Relaxed surfaces of NiW5P20Si10 (Cmc21)

Miller indices refer to the conventional cell with roughly a = 17.2 Å, b = 6.0 Å, c = 25.3 Å. A slab's termination, or an adsorbate's site, needn't be the most stable one. Unless it was free, the lattice is the bulk crystal's, which may come from another functional.

A (223) slab (8 Ni, 160 P, 80 Si and 40 W atoms), relaxed in r2SCAN+rVV10 with the first 111 atoms held:
288
Lattice="9.1133 0 0 -3.2554 53.3352 0 0 0 25.3518" pbc="T T F"
P 5.829 5.27 10.676
Si 7.814 6.306 10.652
P 5.847 38.369 10.678
Si 1.949 19.603 10.762
P -0.002 35.282 10.834
P -0.001 51.653 10.768
Si 1.303 13.999 10.853
P 6.509 28.354 10.903
P 3.258 48.59 10.932
Si 4.527 27.305 10.954
P 0.656 41.704 11.001
W 5.213 50.062 11.033
W 2.577 10.05 11.126
Ni 5.208 17.214 11.137
P 4.556 11.503 11.212
P 7.115 18.441 11.165
P 1.308 31.71 11.227
Si 3.258 32.795 11.187
P -1.292 24.823 11.313
Si -2.6 46.086 11.279
P 7.814 8.439 11.38
Si 5.839 40.499 11.373
Si 3.262 0.455 11.457
P 5.209 1.549 11.46
P -0.643 14.853 11.542
P 1.949 21.745 11.464
W 3.886 23.241 11.551
Ni 6.508 30.397 11.589
W -1.943 36.554 11.63
Si 1.953 5.933 11.734
P 2.605 44.89 11.685
P -0.003 4.864 11.758
P 0.012 38.009 11.755
P 3.265 51.297 11.847
Si 4.548 13.625 11.946
Si 5.206 19.389 11.872
P 3.25 34.929 11.912
Si -1.283 26.943 12.039
P 0.658 28.038 11.989
P -2.604 48.225 12.005
P 3.897 41.344 12.071
W -0.663 49.719 12.135
W 5.877 9.687 12.21
P 1.294 18.045 12.216
P 7.825 11.15 12.283
P 4.601 31.394 12.304
Si 6.51 32.576 12.311
Si 0.649 45.729 12.347
P 1.957 8.078 12.44
P 1.938 24.454 12.373
P 8.453 1.193 12.519
Si 0.028 40.137 12.458
Si 6.508 0.096 12.556
P 2.602 14.501 12.602
P 5.204 21.478 12.574
W 7.186 22.879 12.636
W 1.294 36.165 12.716
Si 5.203 5.576 12.801
P 3.243 37.642 12.809
P 5.887 44.564 12.793
P 3.239 4.513 12.884
Si -0.656 18.888 12.9
P -2.617 50.957 12.91
Si 7.813 13.284 12.992
P 6.511 34.667 13.006
Si 1.95 26.585 13.09
P 3.899 27.681 13.061
P -1.954 40.943 13.13
P 0.645 47.868 13.072
P 4.571 17.725 13.247
W 2.595 49.348 13.166
W 0.008 9.317 13.256
P -1.332 31.044 13.349
Si 0.653 32.08 13.326
P 1.941 10.808 13.351
P 5.207 24.092 13.441
Si 3.902 45.377 13.435
P 5.206 7.721 13.508
Si 3.255 39.773 13.526
P 2.603 0.793 13.576
P -0.647 21.029 13.605
Si -2.634 53.079 13.627
P 5.865 14.143 13.674
W 1.308 22.5 13.706
W 4.529 35.823 13.799
Ni -1.953 42.988 13.811
P -0.046 44.214 13.838
P 6.516 4.148 13.9
Si 8.466 5.233 13.861
P 6.509 37.277 13.885
Si 1.933 12.938 14.046
Si 2.608 18.525 13.952
P 0.661 50.597 13.987
Si 5.215 26.229 14.131
P 7.161 27.323 14.133
P 0.653 34.213 14.053
P 3.902 47.519 14.137
P 1.31 40.627 14.215
W 5.838 49.015 14.224
Ni 2.602 2.836 14.262
W 3.265 8.993 14.303
P 5.22 10.448 14.428
P 7.813 17.329 14.358
P 1.95 30.638 14.431
Si 3.906 31.707 14.407
P -0.64 23.736 14.52
Si -1.955 45.163 14.545
P 8.458 7.367 14.585
Si 6.501 39.399 14.619
P 5.866 0.476 14.663
P 2.604 20.663 14.678
P 5.581 39.156 6.522
Si 4.252 26.236 7.307
P -1.183 46.148 7.314
P -0.577 52.425 7.347
P 5.03 6.321 7.42
P 5.825 24.706 7.468
P -0.572 37.125 7.5
P 6.476 19.84 7.618
P 7.852 13.605 7.845
P 4.809 28.391 7.773
P 0.429 33.123 7.831
W 3.905 38.181 7.827
P 4.57 2.417 7.898
P 0.843 42.628 7.864
Si 6.83 7.42 7.987
P -0.208 28.166 8.006
P 2.542 48.992 7.998
P 3.923 12.519 8.077
P 7.033 9.582 8.192
Si 0.954 13.166 8.225
Si 2.173 20.782 8.25
P 1.543 22.859 8.199
Si 4.774 40.498 8.177
P 2.22 46.758 8.178
Si 3.978 14.817 8.317
Si 2.305 34.008 8.328
Si 3.011 0.963 8.422
W 2.177 11.036 8.422
Si -2.826 47.08 8.373
W 4.105 50.697 8.35
P 8.411 5.909 8.473
Ni -0.213 44.479 8.51
Si 4.529 20.216 8.566
W 3.591 24.241 8.578
P 2.683 36.156 8.603
W 6.258 37.675 8.563
P 3.022 42.27 8.565
P -0.756 38.942 8.728
P 2.739 52.463 8.742
Ni 4.702 4.47 8.786
Si 6.915 28.086 8.764
P 6.053 49.254 8.782
P 1.778 15.142 8.938
P 0.703 19.186 8.91
P 7.94 2.179 8.952
Si 1.24 6.821 9.011
P 3.829 32.498 8.982
Si 0.089 46.907 8.964
W -1.28 50.907 8.959
W 4.993 10.714 9.092
Si -0.525 41.233 9.079
P 1.296 8.984 9.229
P 7.031 12.07 9.247
P 1.522 25.393 9.231
Si 5.956 1.354 9.31
Si 5.793 33.486 9.272
Si 4.52 6.707 9.533
Si 7.691 19.951 9.471
P 4.615 22.267 9.503
P 6.32 41.753 9.494
P 5.182 45.565 9.527
P 2.721 5.327 9.617
W 6.367 23.842 9.603
P 3.368 28.667 9.586
W 0.692 37.251 9.597
Si 1.221 27.566 9.728
P 5.921 35.611 9.732
P 5.815 51.993 9.691
P 2.595 38.737 9.776
Si 7.124 14.2 9.898
P -0.044 48.994 9.868
W 1.94 50.412 9.939
Si 0.044 33.15 9.993
W -0.587 10.305 10.093
P 3.93 18.733 10.135
P 1.936 1.771 10.205
P -1.939 32.033 10.179
Si 3.251 46.477 10.166
Si 8.996 0.865 10.321
P 5.128 15.15 10.305
Si 2.598 40.929 10.306
P 4.501 8.763 10.37
P 1.187 11.864 10.38
P -1.299 22.048 10.405
P 4.609 25.192 10.444
W 0.663 23.56 10.5
P -0.575 45.357 10.5
W 3.968 36.88 10.607
P -0.092 13.655 14.844
W 4.46 22.166 14.787
P 3.808 33.836 14.77
Si 0.668 52.737 14.779
W -1.328 35.456 14.885
Si 5.86 18.103 15.032
P 0.653 36.949 14.972
Si 2.697 4.867 15.114
P -1.862 47.267 15.053
P 3.92 50.304 15.059
P 1.329 26.918 15.23
W 6.516 8.66 15.335
Si 5.254 12.56 15.25
P 4.552 40.265 15.279
P 3.458 44.129 15.287
W 0.002 48.722 15.272
P 2.683 7.038 15.399
Si -0.66 25.892 15.353
P 0.581 4.158 15.471
P 8.482 10.071 15.477
Si 1.348 44.85 15.475
P 2.549 23.523 15.554
Si -1.748 31.373 15.593
P 5.804 20.279 15.655
W 7.698 21.78 15.741
W 2.095 35.104 15.725
P 0 0.17 15.761
P 3.334 13.637 15.808
Si 5.73 4.682 15.948
P 5.201 30.599 15.896
Si 0.777 39.049 15.876
Si 3.88 52.408 15.926
P 2.106 17.364 15.987
P 6.871 33.555 15.99
P 3.86 36.64 15.957
P 1.469 46.961 16.132
W 0.854 8.276 16.239
P -1.996 49.859 16.179
P 3.88 3.457 16.294
Ni 3.649 15.786 16.301
Si -0.265 17.834 16.322
P 4.488 26.511 16.302
W 3.574 48.257 16.277
P 2.533 10.083 16.365
P -2.604 44.094 16.447
Si -0.724 12.102 16.46
P -1.375 39.714 16.499
Ni 4.367 28.793 16.595
Si 1.559 31.169 16.621
Si 4.743 45.609 16.565
Si -1.889 51.993 16.579
P 5.652 6.816 16.707
P 5.564 16.59 16.708
P 0.019 20.132 16.66
P 5.762 22.986 16.729
Si 2.419 25.51 16.669
W 2.121 21.458 16.768
W 4.777 34.511 16.764
Si 3.947 38.729 16.799
Si 0.109 5.961 16.912
Si 6.129 25.172 17.022
W 6.069 47.833 17.033
P 0.042 52.992 16.976
Si 2.227 12.165 17.078
Si 3.044 19.11 17.122
Si 6.292 38.082 17.133
P 1.483 49.438 17.118
W 3.599 8.183 17.202
P -0.474 30.669 17.249
P 6.835 35.964 17.215
P 6.202 12.059 17.261
Si -1.531 45.889 17.324
P 5.798 9.689 17.379
P 2.342 33.449 17.372
P -1.073 25.919 17.527
Si 4.4 32.132 17.482
Si 1.69 51.546 17.471
W 4.504 21.002 17.575
P 0.686 45.435 17.558
P 7.096 5.404 17.705
P 7.412 16.597 17.707
P 1.992 39.133 17.735
P -0.135 22.013 17.827
P 3.257 30.15 17.811
P 3.474 52.555 18.078
P 1.749 6.989 18.226
P 0.509 12.646 18.218
P 4.226 46.911 18.305
P 2.745 20.278 18.988

A (023) slab (8 Ni, 160 P, 80 Si and 40 W atoms), relaxed in r2SCAN+rVV10 with the first 107 atoms held:
288
Lattice="17.2226 0 0 -8.6113 26.828 0 0 0 26.0072" pbc="T T F"
P -1.719 6.999 10.946
P 1.719 6.999 10.946
P 5.163 6.99 10.941
P 12.06 6.99 10.941
P 8.611 6.9 10.983
P -1.683 23.938 11.248
P 1.683 23.938 11.248
P -5.162 23.983 11.251
P 5.162 23.983 11.251
P 8.611 23.979 11.308
P 0 20.475 11.437
P -3.448 20.571 11.412
P 3.448 20.571 11.412
P 6.892 20.575 11.403
P 10.33 20.575 11.403
P -3.453 14.123 11.582
P 3.453 14.123 11.582
P 6.885 14.12 11.576
P 10.338 14.12 11.576
P 0 14.166 11.567
P 5.162 10.74 11.733
P 8.611 10.7 11.691
P 12.061 10.74 11.733
P -1.683 10.706 11.763
P 1.683 10.706 11.763
P 1.735 4.284 11.902
P 5.153 4.299 11.9
P 8.611 4.302 11.895
P 12.069 4.299 11.9
P 15.488 4.284 11.902
P 0 0.918 12.036
P 3.453 0.876 12.052
P 6.885 0.876 12.059
P 10.338 0.876 12.059
P 13.769 0.876 12.052
Ni 0 12.133 12.283
P -3.458 17.875 12.359
P 0 17.881 12.362
P 3.458 17.875 12.359
P 6.877 17.863 12.367
P 10.346 17.863 12.367
Si 8.611 2.177 12.62
Si 1.748 2.176 12.662
Si 5.166 2.179 12.651
Si 12.056 2.179 12.651
Si 15.475 2.176 12.662
W -1.747 19.542 12.841
W 1.747 19.542 12.841
W 8.611 19.522 12.801
W -5.175 19.556 12.822
W 5.175 19.556 12.822
Ni 8.611 25.715 12.758
Si 3.444 10.114 13.013
Si 6.892 10.119 12.994
Si 10.331 10.119 12.994
Si 13.779 10.114 13.013
Si 0 9.971 13.056
Si 6.864 15.746 13.102
Si 10.359 15.746 13.102
Si -3.445 15.755 13.109
Si 0 15.772 13.134
Si 3.445 15.755 13.109
W -1.747 6.286 13.289
W 1.747 6.286 13.289
W 5.175 6.309 13.295
W 8.611 6.296 13.333
W 12.048 6.309 13.295
Si 8.611 23.548 13.517
Si -5.167 23.686 13.461
Si -1.719 23.702 13.472
Si 1.719 23.702 13.472
Si 5.167 23.686 13.461
P 0 7.895 13.795
P 3.448 7.985 13.753
P 6.892 7.994 13.758
P 10.33 7.994 13.758
P 13.774 7.985 13.753
P -6.928 24.933 14.06
P 6.928 24.933 14.06
P -3.449 24.978 14.063
P 0 24.973 14.121
P 3.449 24.978 14.063
P 8.611 21.47 14.249
P -5.163 21.566 14.224
P -1.719 21.57 14.215
P 1.719 21.57 14.215
P 5.163 21.566 14.224
P -1.726 15.115 14.388
P 1.726 15.115 14.388
P 5.158 15.118 14.394
P 12.064 15.118 14.394
P 8.611 15.161 14.379
P -3.449 11.734 14.545
P 0 11.695 14.503
P 3.449 11.734 14.545
P 6.928 11.701 14.575
P 10.294 11.701 14.575
P 0 5.297 14.707
P 3.458 5.294 14.712
P 6.877 5.279 14.714
P 10.346 5.279 14.714
P 13.765 5.294 14.712
P 8.611 1.913 14.849
P 1.726 1.871 14.871
P 5.158 1.871 14.864
P 12.064 1.871 14.864
P 15.496 1.871 14.871
Si 3.017 8.339 7.062
Si 9.123 7.902 7.342
Si 0.028 12.332 7.589
Si -3.422 12.364 7.596
Si 10.385 12.107 7.668
Si 3.399 11.974 7.82
P 3.504 6.294 7.946
Si 0.853 7.98 7.89
P 0.076 5.928 7.986
P 7.117 6.37 7.998
P 10.262 6.088 8.14
W 12.312 4.722 8.199
W 15.166 4.746 8.207
W 2.069 4.492 8.306
W 8.391 4.45 8.303
P -6.886 22.903 8.326
P -3.447 22.895 8.322
P 3.448 22.905 8.327
P 6.881 22.902 8.323
W 5.251 4.705 8.391
P 13.735 6.633 8.36
P 0.002 22.97 8.402
P -1.699 13.336 8.55
P 8.62 13.323 8.474
P 1.779 13.378 8.454
P -5.164 19.362 8.52
P -1.701 19.383 8.502
P 1.707 19.384 8.501
P 5.159 19.363 8.522
P 8.605 19.38 8.529
Si -5.171 21.494 8.509
Si -1.703 21.524 8.529
Si 1.709 21.525 8.535
Si 5.166 21.496 8.512
P 13.728 8.96 8.582
P 5.186 13.141 8.595
P 12.067 13.3 8.555
Si 8.608 21.511 8.552
P 6.833 9.618 8.725
P 12.062 0.001 8.817
P 1.703 0.106 8.776
P 15.532 0.077 8.773
P 10.235 9.597 8.804
P -0.048 9.763 8.85
P 3.381 9.721 8.894
P -3.446 26.59 8.884
P 0.053 26.754 8.938
P -0.06 3.332 9.013
Si 6.949 11.914 9.034
P 3.669 3.017 9.083
P 6.799 2.97 9.071
P 10.436 3.264 9.065
P 13.754 3.132 9.177
Ni 9.064 11.403 9.61
P -5.16 16.881 9.613
P -1.736 16.866 9.59
P 1.733 16.852 9.602
P 5.155 16.856 9.581
P 8.613 16.875 9.598
Si -0.006 1.115 9.718
Si 3.493 0.847 9.789
Si 6.845 0.808 9.808
Si 13.785 0.91 9.786
Si 10.394 1.053 9.782
Ni 0.02 24.694 9.843
W 0.004 18.472 10.033
Si -1.797 9.096 10.117
Si 12.028 9.086 10.119
W -3.43 18.515 10.061
W 3.431 18.501 10.054
W 6.879 18.494 10.063
W 10.335 18.507 10.07
Si 8.537 9.044 10.16
Si 5.15 9.126 10.16
Si 1.668 9.151 10.204
Si 1.75 14.722 10.263
Si 5.162 14.72 10.276
Si 12.061 14.745 10.283
Si -1.745 14.756 10.283
Si 8.616 14.756 10.292
W 3.328 5.303 10.409
W 6.971 5.259 10.398
W 0 5.324 10.489
W 10.359 5.305 10.498
W 13.768 5.329 10.466
Si -6.887 22.715 10.62
Si -3.454 22.704 10.611
Si 3.458 22.704 10.616
Si 6.883 22.719 10.617
Si 0 22.566 10.704
P -1.554 18.553 15.024
P 1.612 18.595 15.029
P 8.561 18.573 14.978
P -5.084 18.876 15.15
Ni 8.477 13.157 15.26
P 5.138 18.839 15.26
Si 0.003 3.205 15.445
W 7.045 20.374 15.423
Si 3.455 3.151 15.512
Si 6.855 3.154 15.516
Si 10.368 3.151 15.497
Si 13.772 3.16 15.542
W -3.059 20.297 15.504
W 0.016 20.344 15.489
W 3.184 20.345 15.521
W 10.122 20.303 15.471
Ni 0.003 26.599 15.574
Si -1.718 11.146 15.785
Si 12.094 11.058 15.771
Si 1.704 11.178 15.876
Si 5.155 11.18 15.884
W 6.852 7.333 16.05
Si 8.666 10.991 15.989
Si 5.159 16.721 16.015
Si -5.174 16.789 15.993
W -0.006 7.329 16.113
W 10.308 7.299 16.076
W 13.806 7.256 16.06
W 3.417 7.363 16.061
Si -1.645 16.573 16.086
Si 1.623 16.578 16.061
Si 8.577 16.678 16.081
Ni 0.02 1.035 16.269
Si 3.531 24.611 16.317
Si -3.485 24.651 16.305
P 12.082 8.954 16.423
Si -6.919 24.465 16.393
Si 6.825 24.67 16.376
P 1.708 9.001 16.549
P 5.148 8.993 16.492
Si -0.015 24.334 16.459
P -1.756 9.009 16.553
P 8.597 8.881 16.662
P -1.648 25.746 16.945
P 1.662 25.708 16.888
Si 7.068 13.076 17.045
P 6.769 22.296 17.025
W -5.077 20.619 17.071
P -7.084 22.145 17.134
P 3.567 22.344 17.097
P -3.439 22.473 17.088
P 8.624 25.765 17.077
P 0.024 22.128 17.193
P -1.719 6.228 17.369
P 0.002 15.93 17.449
W 5.188 20.347 17.366
P -5.206 25.4 17.411
P 5.141 25.631 17.356
P 8.571 6.386 17.542
P 9.101 12.628 17.53
Ni -0.131 13.656 17.464
P 3.4 16.638 17.459
P 6.836 16.555 17.515
P -3.454 16.728 17.479
P 10.335 16.879 17.491
Si 1.688 4.258 17.576
Si 8.588 4.27 17.604
Si 5.139 4.354 17.598
P 1.702 6.418 17.63
P 5.139 6.493 17.608
P 12.052 6.497 17.605
P -1.818 12.391 17.63
P 5.086 12.57 17.63
P -0.026 2.863 17.717
Si 12.08 4.349 17.705
P 1.537 12.495 17.717
P 10.212 19.171 17.682
W 8.127 20.489 17.674
P 3.455 2.92 17.79
P 6.843 2.916 17.805
P 10.355 2.934 17.78
P 13.797 2.994 17.822
P 3.38 18.837 17.792
P 0.001 19.332 17.784
W 2.016 20.721 17.769
W -1.967 20.769 17.75
P -3.463 18.95 17.852
P 12.381 10.558 17.966
Si -2.507 10.295 18.384
P 6.708 18.725 18.384
Si 15.55 4.288 18.473

A (514) slab (8 Ni, 160 P, 80 Si and 40 W atoms), relaxed in r2SCAN+rVV10 with the first 108 atoms held:
288
Lattice="17.2218 0 0 3.4437 27.9649 0 0 0 25.3441" pbc="T T F"
P 6.888 15.86 10.945
Si 3.438 6.607 10.978
Si 6.898 6.619 10.977
Si 10.343 6.619 10.978
Si 13.774 6.604 10.982
Si 17.224 6.752 11.044
P 3.448 15.905 10.958
P 10.341 15.902 10.965
P 13.782 15.897 10.971
P 17.218 15.904 10.957
P 5.165 23.063 11.041
P 8.607 23.053 11.047
P 15.492 23.056 11.042
P 18.946 23.06 11.047
P 12.048 23.149 11.09
Si 5.145 14.533 11.432
Si 8.636 14.545 11.44
Si 12.059 14.547 11.423
Si 15.503 14.547 11.422
Si 18.943 14.564 11.401
W 1.75 10.399 11.649
W 8.608 10.373 11.646
W 15.477 10.394 11.648
W 5.168 10.376 11.686
W 12.061 10.368 11.659
P 12.055 1.453 11.845
P 1.725 1.49 11.871
P 5.161 1.496 11.857
P 8.602 1.495 11.864
P 15.495 1.492 11.871
P 13.783 8.649 11.941
P 3.447 8.651 11.936
P 6.889 8.653 11.948
P 10.329 8.656 11.941
Ni 6.891 17.81 11.863
P 17.228 8.746 11.983
P 3.452 4.848 12.348
P 6.892 4.852 12.34
P 17.223 4.906 12.323
P 5.154 25.65 12.256
P 12.053 25.641 12.262
P 18.945 25.64 12.277
P 8.602 25.663 12.261
P 15.503 25.653 12.281
P 10.373 4.877 12.385
P 13.737 4.86 12.378
W 17.215 23.931 12.548
W 6.885 23.957 12.537
W 3.445 23.925 12.56
W 10.303 23.943 12.578
W 13.798 23.939 12.575
Ni 12.052 3.402 12.766
Si 3.449 19.741 12.776
Si 10.335 19.743 12.772
Si 13.767 19.748 12.785
Si 17.212 19.748 12.787
Si 6.885 19.885 12.846
P 3.452 11.248 13.178
P 6.899 11.235 13.171
P 10.33 11.245 13.15
P 17.222 11.235 13.161
P 13.772 11.257 13.158
P 5.206 18.438 13.236
P 15.49 18.407 13.246
P 8.569 18.454 13.245
Si 5.161 27.679 13.225
Si 8.584 27.691 13.213
Si 12.075 27.677 13.209
Si 18.939 27.678 13.226
P 12.051 18.403 13.253
P 18.942 18.425 13.306
Si 15.498 27.672 13.253
P 18.944 14.587 13.643
Si 1.731 5.346 13.675
Si 5.176 5.346 13.676
Si 8.608 5.332 13.68
Si 15.493 5.334 13.675
Si 12.058 5.479 13.742
P 5.175 14.629 13.663
P 8.615 14.624 13.669
P 12.051 14.631 13.655
P 15.503 14.632 13.656
P 3.44 21.78 13.745
P 10.326 21.783 13.74
P 13.78 21.787 13.745
P 17.22 21.79 13.739
P 6.881 21.876 13.788
Si 3.47 13.272 14.138
Si 6.893 13.274 14.121
Si 10.337 13.274 14.12
Si 13.777 13.291 14.098
Si 17.2 13.26 14.13
W 3.442 9.101 14.344
W 10.311 9.121 14.346
W 13.806 9.126 14.347
W 6.894 9.095 14.357
W 17.224 9.103 14.384
P 6.888 0.18 14.542
P 3.436 0.222 14.562
P 10.328 0.219 14.569
P 13.781 0.217 14.569
P 17.216 0.224 14.555
P 1.722 7.38 14.645
P 5.163 7.383 14.639
P 8.617 7.376 14.639
P 15.503 7.379 14.634
Ni 18.946 16.537 14.561
P 12.062 7.473 14.68
P 5.266 15.39 7.452
Ni 5.244 5.792 7.631
P 15.568 16.547 7.658
P 8.694 16.705 7.653
P 8.611 21.036 7.717
P 15.508 21.046 7.743
P 2.741 13.337 7.837
P 17.748 13.491 7.81
P 6.534 13.595 7.781
P 19.093 16.828 7.848
P 12.056 20.983 7.8
P 5.152 21.056 7.751
P 18.942 21.063 7.766
Si 11.392 7.907 7.922
P 13.155 13.539 7.942
P 10.94 13.626 7.891
Si 1.392 7.861 7.985
Si 15.484 3.76 8.12
Si 5.974 7.954 8.051
P 12.131 17.08 8.137
Si 3.445 22.445 8.08
Si 6.894 22.4 8.125
Si 10.333 22.389 8.084
Si 13.77 22.393 8.113
Si 17.213 22.44 8.078
Si 1.685 3.908 8.198
Si 8.621 3.874 8.169
Si 12.051 3.891 8.216
Si 5.177 3.692 8.313
Si 8.579 8.007 8.28
P 6.893 24.529 8.302
P 10.347 24.523 8.273
P 13.762 24.53 8.29
P 3.436 24.567 8.269
P 17.206 24.561 8.295
Si 17.344 15.713 8.631
Si 3.325 15.419 8.673
Si 7.122 15.666 8.672
Si 13.82 15.723 8.674
Si 10.407 15.783 8.67
P 10.328 2.625 8.843
Si 16.388 8.043 8.755
P 6.952 2.556 8.85
P 13.746 2.61 8.882
P 17.223 2.61 8.919
P 3.393 2.714 9.046
Ni 12.081 19.085 9.025
P 1.675 9.794 9.226
P 11.909 9.793 9.19
P 5.239 9.877 9.166
P 15.511 10.023 9.161
P 8.592 10.073 9.216
W 13.58 11.58 9.237
W 10.447 11.694 9.227
W 17.37 11.652 9.236
W 6.753 11.757 9.179
W 3.36 11.518 9.255
P 1.663 6.209 9.629
P 12.015 6.248 9.552
P 15.533 6.163 9.589
P 5.201 6.439 9.611
P 3.437 26.928 9.631
P 6.888 26.912 9.609
P 10.32 26.936 9.614
P 13.781 26.943 9.633
P 8.608 6.201 9.656
P 17.218 26.921 9.666
Ni 17.205 4.663 9.888
W 8.624 25.245 9.911
W 5.158 25.251 9.907
W 12.05 25.285 9.894
W 15.483 25.253 9.926
W 18.939 25.261 9.914
Si 8.619 21.001 10.019
Si 15.503 20.993 10.044
Si 5.162 21.005 10.055
Si 18.94 21.008 10.066
Si 12.063 21.123 10.14
Si 3.442 1.001 10.514
Si 6.882 1.015 10.509
Si 13.795 1.042 10.486
Si 17.219 1.005 10.533
Si 10.307 1.06 10.472
P 8.592 12.532 10.546
P 15.468 12.53 10.498
P 3.434 19.649 10.533
P 17.233 19.643 10.537
P 10.378 19.683 10.504
P 13.742 19.677 10.51
P 5.073 12.505 10.622
P 6.891 19.676 10.595
P 1.758 12.518 10.683
P 12.037 12.506 10.72
P 3.346 24.648 14.823
P 10.348 24.702 14.787
P 17.265 24.58 14.857
W 15.664 22.782 15.02
W 4.898 22.865 15.03
P 6.849 24.411 14.977
P 1.714 3.695 15.149
P 12.056 3.702 15.09
Ni 13.814 15.349 15.132
W 8.827 22.913 15.112
W 11.855 22.881 15.109
W 18.956 22.883 15.139
P 13.803 24.403 15.052
P 15.536 3.707 15.332
Ni 6.966 2.234 15.418
P 5.281 3.799 15.386
P 8.553 3.81 15.452
Si 15.468 18.577 15.522
Si 12.093 18.532 15.553
Si 5.255 18.636 15.551
Si 8.616 18.711 15.642
P 1.747 10.132 15.764
P 5.163 10.097 15.794
P 8.613 10.129 15.781
P 12.07 10.112 15.814
P 15.489 10.132 15.823
P 3.301 17.57 15.837
Si 18.938 19.125 15.823
P 17.397 17.541 15.973
Si 6.895 26.395 16.021
Si 13.824 26.43 16.011
Si 3.462 26.472 16.065
Si 10.325 26.501 16.074
Si 17.219 26.451 16.051
P 13.813 17.31 16.262
Si 5.174 12.18 16.403
Si 12.079 12.206 16.443
P 17.247 13.313 16.394
P 3.366 13.377 16.434
P 6.982 13.368 16.421
P 10.253 13.381 16.396
P 13.851 13.484 16.403
Si 3.359 4.243 16.544
Si 13.703 4.257 16.523
P 10.34 17.671 16.51
P 5.125 20.82 16.484
P 12.26 20.764 16.536
P 15.441 20.831 16.49
Si 10.464 4.256 16.598
Si 17.328 4.344 16.567
P 6.911 17.67 16.561
P 8.702 20.996 16.618
Si 6.902 4.439 16.844
W 15.475 7.948 16.82
W 1.775 7.974 16.825
W 5.101 7.956 16.833
W 8.657 7.972 16.826
W 6.734 22.635 16.822
W 12.071 7.965 16.88
P 18.924 21.157 16.946
Si 1.703 11.955 17.044
Si 15.506 12.049 17.013
W 13.862 22.732 16.99
Si 8.632 11.935 17.105
W 3.787 22.636 17.231
W 16.826 22.642 17.206
P 3.439 6.416 17.281
P 13.764 6.431 17.258
P 10.363 6.454 17.282
P 17.239 6.511 17.31
W 10.717 22.34 17.345
P 8.774 23.861 17.421
P 18.931 23.941 17.444
P 7.607 2.432 17.467
P 6.883 6.62 17.503
P 8.634 26.165 17.489
P 18.946 26.224 17.489
P 5.216 26.389 17.517
P 12.081 26.414 17.467
P 15.494 26.443 17.519
P 12.07 24.194 17.585
P 5.362 24.187 18.139
P 15.371 24.251 18.182
P 2.757 3.031 18.385
P 13.168 3.037 18.368
P 0.71 3.106 18.403
P 11.121 3.127 18.471
